Relaxed structures: Fd-3m SrPd2(110) on Pnma CaTiO3(001)

1 cell of SrPd2(110) on 1 of CaTiO3(001), with [1-10] along [100]; the film is strained by −1.7% and −2.7% in the plane and +2.6% along its normal. The learned potential PET-MAD placed the film on the substrate, for up to three pairs of terminations. DFT then relaxed up to 6 Å on each side of the interface, with the rest of the substrate held and the rest of the film rigid, and the same atoms of each slab alone.

The interface (14 Ca, 42 O, 20 Pd, 10 Sr and 14 Ti atoms), relaxed in r2SCAN+rVV10:
100
Lattice="5.4441 0 0 0 7.62 0 0 0 46.08" pbc="T T F"
O 1.772 0.066 6.67
O 1.772 3.748 6.67
O 5.259 5.718 7.144
Ca 2.885 5.718 7.369
Ca 2.925 1.909 7.58
O 5.277 1.907 7.608
Ti 0.283 3.86 7.597
Ti 0.284 7.574 7.596
O 3.809 4.017 8.677
O 3.809 7.417 8.678
O 1.05 4.062 9.225
O 1.051 7.368 9.223
O 2.573 1.905 9.855
Ti 2.793 0.005 10.231
Ti 2.794 3.811 10.232
Ca 5.234 5.717 10.248
Ca 0.244 1.906 10.306
O 2.837 5.715 10.646
O 4.298 0.312 11.38
O 4.297 3.498 11.38
O 1.579 0.304 11.816
O 1.579 3.506 11.816
O 0.099 5.715 12.53
Ti 0 0 12.939
Ca 2.947 1.905 12.895
Ti 0 3.81 12.939
Ca 2.497 5.715 12.982
O 5.345 1.905 13.347
O 3.865 4.114 14.061
O 3.865 7.316 14.061
O 1.143 4.114 14.498
O 1.143 7.316 14.498
O 2.623 1.905 15.212
Ti 2.722 0 15.62
Ti 2.722 3.81 15.62
Ca 5.219 5.715 15.576
Ca 0.225 1.905 15.664
O 2.821 5.715 16.028
O 4.302 0.304 16.742
O 4.302 3.506 16.742
O 1.579 0.304 17.179
O 1.579 3.506 17.179
O 0.099 5.715 17.893
Ti 0 0 18.301
Ca 2.947 1.905 18.257
Ti 0 3.81 18.301
Ca 2.497 5.715 18.345
O 5.345 1.905 18.709
O 3.867 4.065 19.443
O 3.854 7.363 19.419
O 1.156 4.125 19.891
O 1.153 7.309 19.895
O 2.545 1.91 20.744
Ca 0.194 1.936 20.921
Ti 2.705 3.858 20.992
Ca 5.277 5.711 21.003
Ti 2.695 7.587 20.984
O 2.983 5.718 21.377
O 4.403 0.363 22.041
O 4.339 3.439 22.123
O 1.689 0.01 22.65
O 1.621 3.82 22.633
O 5.21 5.734 23.42
Ca 2.752 1.911 23.503
Ti 5.32 0.022 23.588
Ti 5.382 3.702 23.641
Ca 2.756 5.771 23.753
O 0.494 1.919 24.089
O 3.92 0.258 24.673
O 3.841 3.589 24.829
Pd 0.025 5.16 25.74
Sr 5.109 1.842 26.403
Sr 2.642 4.085 26.97
Pd 1.347 6.984 27.051
Pd 3.986 6.89 27.212
Pd 2.601 1.284 28.416
Pd 5.416 4.966 28.43
Sr 5.371 0.367 29.736
Pd 1.285 3.134 29.846
Pd 4.002 3.148 29.818
Sr 2.653 5.987 29.84
Pd 2.663 1.248 31.248
Pd 5.372 5.061 31.228
Sr 5.379 2.176 32.636
Sr 2.657 4.114 32.636
Pd 1.298 6.953 32.634
Pd 4.017 6.958 32.636
Pd 2.655 1.242 34.055
Pd 5.378 5.051 34.055
Sr 2.655 5.976 35.445
Sr 5.376 0.347 35.479
Pd 1.297 3.134 35.474
Pd 4.012 3.136 35.474
Pd 5.379 4.999 36.815
Pd 2.656 1.337 36.945
Pd 1.308 6.968 38.111
Pd 4.003 6.966 38.113
Sr 2.657 4.275 38.47
Sr 5.378 1.917 38.626
Pd 5.38 4.99 39.467

The strained slab of Fd-3m SrPd2(110) alone (20 Pd and 10 Sr atoms), relaxed in r2SCAN+rVV10:
30
Lattice="5.4441 0 0 0 7.62 0 0 0 26.88" pbc="T T F"
Pd 5.359 4.974 6.607
Sr 5.359 1.936 7.469
Sr 2.637 4.26 7.616
Pd 1.286 6.96 7.965
Pd 3.988 6.96 7.965
Pd 2.637 1.346 9.146
Pd 5.359 4.989 9.255
Sr 5.359 0.346 10.593
Pd 1.278 3.143 10.609
Pd 3.996 3.143 10.609
Sr 2.637 5.986 10.625
Pd 2.637 1.248 12.025
Pd 5.358 5.055 12.033
Sr 5.36 2.179 13.431
Sr 2.638 4.117 13.431
Pd 1.279 6.956 13.43
Pd 3.998 6.961 13.432
Pd 2.636 1.245 14.851
Pd 5.359 5.054 14.851
Sr 2.636 5.978 16.241
Sr 5.357 0.35 16.274
Pd 1.278 3.137 16.27
Pd 3.993 3.138 16.27
Pd 5.36 5.001 17.611
Pd 2.637 1.34 17.741
Pd 1.289 6.971 18.907
Pd 3.984 6.969 18.908
Sr 2.638 4.278 19.266
Sr 5.358 1.92 19.422
Pd 5.361 4.992 20.262

The interface (14 Ca, 42 O, 20 Pd, 10 Sr and 14 Ti atoms), relaxed in r2SCAN+rVV10:
100
Lattice="5.4441 0 0 0 7.62 0 0 0 46.08" pbc="T T F"
O 1.772 0.066 6.959
O 1.772 3.748 6.959
O 5.259 5.718 7.433
Ca 2.885 5.718 7.658
Ca 2.925 1.909 7.869
O 5.277 1.907 7.897
Ti 0.283 3.86 7.886
Ti 0.284 7.574 7.885
O 3.809 4.017 8.966
O 3.809 7.417 8.967
O 1.05 4.062 9.514
O 1.051 7.368 9.512
O 2.573 1.905 10.144
Ti 2.793 0.005 10.52
Ti 2.794 3.811 10.521
Ca 5.234 5.717 10.537
Ca 0.244 1.906 10.595
O 2.837 5.715 10.935
O 4.298 0.312 11.669
O 4.297 3.498 11.669
O 1.579 0.304 12.105
O 1.579 3.506 12.105
O 0.099 5.715 12.819
Ti 0 0 13.227
Ca 2.947 1.905 13.184
Ti 0 3.81 13.227
Ca 2.497 5.715 13.271
O 5.345 1.905 13.636
O 3.865 4.114 14.35
O 3.865 7.316 14.35
O 1.143 4.114 14.787
O 1.143 7.316 14.787
O 2.623 1.905 15.501
Ti 2.722 0 15.909
Ti 2.722 3.81 15.909
Ca 5.219 5.715 15.865
Ca 0.225 1.905 15.953
O 2.821 5.715 16.317
O 4.302 0.304 17.031
O 4.302 3.506 17.031
O 1.579 0.304 17.468
O 1.579 3.506 17.468
O 0.099 5.715 18.182
Ca 2.947 1.905 18.546
Ti 0 0 18.59
Ti 0 3.81 18.59
Ca 2.497 5.715 18.634
O 5.345 1.905 18.998
O 3.855 4.088 19.701
O 3.878 7.343 19.747
O 1.158 4.132 20.173
O 1.158 7.3 20.175
O 2.575 1.897 20.98
Ca 0.206 1.833 21.236
Ti 2.695 3.828 21.25
Ca 5.268 5.723 21.293
Ti 2.699 7.569 21.287
O 2.955 5.704 21.704
O 4.424 3.469 22.298
O 4.301 0.355 22.443
O 1.569 0.067 22.891
O 1.668 3.7 22.891
Ca 2.725 1.866 23.812
Ti 5.345 3.776 23.837
O 5.415 5.689 23.752
Ti 5.329 0.075 23.981
Ca 2.679 5.684 24.043
O 0.364 1.885 24.415
O 3.865 3.666 24.899
O 3.699 0.084 25.047
Pd 2.34 3.508 26.384
Pd 5.056 6.822 26.452
Sr 5.043 2.398 26.862
Sr 2.366 0.228 27.413
Pd 0.935 5.102 27.87
Pd 3.668 5.094 28.002
Pd 2.227 3.023 29.047
Pd 5.058 7.06 29.157
Sr 5.002 3.963 30.424
Pd 3.637 1.238 30.532
Sr 2.287 6.039 30.526
Pd 0.933 1.237 30.557
Pd 2.283 3.141 31.928
Pd 5.006 6.95 31.928
Sr 2.285 0.266 33.35
Sr 5.007 2.203 33.35
Pd 3.648 5.042 33.348
Pd 0.923 5.048 33.351
Pd 2.286 3.11 34.741
Pd 5.007 6.982 34.742
Sr 5.008 4.064 36.125
Sr 2.284 6.026 36.123
Pd 0.925 1.238 36.203
Pd 3.646 1.238 36.205
Pd 2.288 3.019 37.675
Pd 5.01 7.076 37.671
Pd 0.926 5.048 38.775
Pd 3.648 5.049 38.772
Sr 2.289 0.01 39.165
Sr 5.009 2.482 39.182

The strained slab of Fd-3m SrPd2(110) alone (20 Pd and 10 Sr atoms), relaxed in r2SCAN+rVV10:
30
Lattice="5.4441 0 0 0 7.62 0 0 0 25.92" pbc="T T F"
Pd 2.275 3.117 6.594
Pd 4.996 6.901 6.595
Sr 2.274 0.097 7.517
Sr 4.996 2.3 7.511
Pd 0.913 5.008 7.992
Pd 3.635 5.008 7.993
Pd 2.273 3.022 9.268
Pd 4.995 6.992 9.269
Sr 4.995 4.005 10.618
Sr 2.273 6.007 10.619
Pd 0.912 1.197 10.674
Pd 3.634 1.197 10.674
Pd 2.272 3.102 12.058
Pd 4.995 6.911 12.058
Sr 2.274 0.226 13.48
Sr 4.996 2.164 13.48
Pd 0.912 5.008 13.481
Pd 3.637 5.003 13.478
Pd 2.275 3.071 14.871
Pd 4.996 6.943 14.872
Pd 0.914 1.199 16.333
Pd 3.635 1.199 16.335
Sr 4.997 4.024 16.255
Sr 2.273 5.987 16.253
Pd 2.277 2.98 17.805
Pd 4.999 7.037 17.801
Pd 0.915 5.009 18.905
Pd 3.637 5.01 18.902
Sr 4.998 2.443 19.312
Sr 2.278 7.591 19.296

The interface (14 Ca, 42 O, 20 Pd, 10 Sr and 14 Ti atoms), relaxed in r2SCAN+rVV10:
100
Lattice="5.4441 0 0 0 7.62 0 0 0 46.08" pbc="T T F"
O 1.772 0.066 6.837
O 1.772 3.748 6.837
O 5.259 5.718 7.311
Ca 2.885 5.718 7.536
Ca 2.925 1.909 7.747
O 5.277 1.907 7.775
Ti 0.283 3.86 7.764
Ti 0.284 7.574 7.762
O 3.809 4.017 8.844
O 3.809 7.417 8.845
O 1.05 4.062 9.392
O 1.051 7.368 9.39
O 2.573 1.905 10.022
Ti 2.793 0.005 10.398
Ti 2.794 3.811 10.399
Ca 5.234 5.717 10.415
Ca 0.244 1.906 10.473
O 2.837 5.715 10.813
O 4.298 0.312 11.547
O 4.297 3.498 11.547
O 1.579 0.304 11.983
O 1.579 3.506 11.983
O 0.099 5.715 12.697
Ti 0 0 13.105
Ca 2.947 1.905 13.062
Ti 0 3.81 13.105
Ca 2.497 5.715 13.149
O 5.345 1.905 13.514
O 3.865 4.114 14.228
O 3.865 7.316 14.228
O 1.143 4.114 14.665
O 1.143 7.316 14.665
O 2.623 1.905 15.379
Ca 5.219 5.715 15.743
Ti 2.722 0 15.787
Ca 0.225 1.905 15.831
Ti 2.722 3.81 15.787
O 2.821 5.715 16.195
O 4.302 0.304 16.909
O 4.302 3.506 16.909
O 1.579 0.304 17.346
O 1.579 3.506 17.346
O 0.099 5.715 18.06
Ca 2.947 1.905 18.424
Ti 0 0 18.468
Ti 0 3.81 18.468
Ca 2.497 5.715 18.512
O 5.345 1.905 18.876
O 3.862 4.063 19.621
O 3.854 7.376 19.595
O 1.154 4.128 20.072
O 1.158 7.311 20.069
O 2.551 1.913 20.951
Ca 0.195 1.899 21.084
Ti 2.713 7.586 21.142
Ti 2.679 3.871 21.163
Ca 5.295 5.724 21.198
O 3.002 5.725 21.557
O 4.419 0.336 22.248
O 4.369 3.422 22.291
O 1.665 0.017 22.817
O 1.626 3.851 22.83
Ca 2.734 1.903 23.614
O 5.242 5.707 23.664
Ti 5.361 0.023 23.808
Ti 5.297 3.753 23.798
Ca 2.777 5.837 23.912
O 0.517 1.974 24.338
O 3.895 0.265 24.832
O 3.834 3.557 24.955
Sr 4.944 1.72 26.572
Pd 0.966 6.56 26.778
Sr 2.397 3.871 26.891
Pd 3.698 6.593 26.916
Pd 2.244 0.889 28.197
Pd 5.048 4.722 28.279
Pd 0.935 2.8 29.606
Pd 3.656 2.793 29.595
Sr 5.009 7.618 29.613
Sr 2.294 5.669 29.681
Pd 2.293 0.916 31.048
Pd 5.008 4.687 31.061
Sr 5.011 1.835 32.452
Sr 2.289 3.773 32.452
Pd 0.93 6.612 32.45
Pd 3.65 6.617 32.453
Pd 2.287 0.9 33.872
Pd 5.01 4.71 33.871
Sr 5.008 -0.001 35.295
Pd 0.926 2.806 35.27
Pd 3.649 2.806 35.269
Sr 2.286 5.612 35.294
Pd 2.288 0.963 36.646
Pd 5.011 4.649 36.648
Pd 0.929 6.616 37.908
Pd 3.649 6.617 37.909
Sr 2.29 3.93 38.446
Sr 5.011 1.679 38.452
Pd 2.288 0.875 39.321
Pd 5.011 4.741 39.321

The strained slab of Fd-3m SrPd2(110) alone (20 Pd and 10 Sr atoms), relaxed in r2SCAN+rVV10:
30
Lattice="5.4441 0 0 0 7.62 0 0 0 25.92" pbc="T T F"
Sr 2.304 4.099 6.639
Sr 5.025 1.668 6.658
Pd 0.941 6.688 7.03
Pd 3.664 6.688 7.031
Pd 2.302 1.105 8.129
Pd 5.025 4.648 8.126
Pd 0.941 2.876 9.592
Pd 3.664 2.876 9.591
Sr 5.024 0.045 9.664
Sr 2.302 5.703 9.661
Pd 2.302 0.978 11.024
Pd 5.023 4.772 11.025
Sr 5.024 1.905 12.444
Sr 2.302 3.843 12.445
Pd 0.943 6.682 12.443
Pd 3.663 6.687 12.445
Pd 2.3 0.971 13.864
Pd 5.023 4.78 13.864
Sr 5.021 0.07 15.287
Pd 0.939 2.877 15.262
Pd 3.662 2.877 15.262
Sr 2.299 5.682 15.286
Pd 2.301 1.033 16.638
Pd 5.024 4.719 16.64
Pd 0.942 6.686 17.9
Pd 3.662 6.687 17.901
Sr 5.024 1.749 18.445
Sr 2.303 4.001 18.438
Pd 2.301 0.945 19.313
Pd 5.024 4.811 19.313
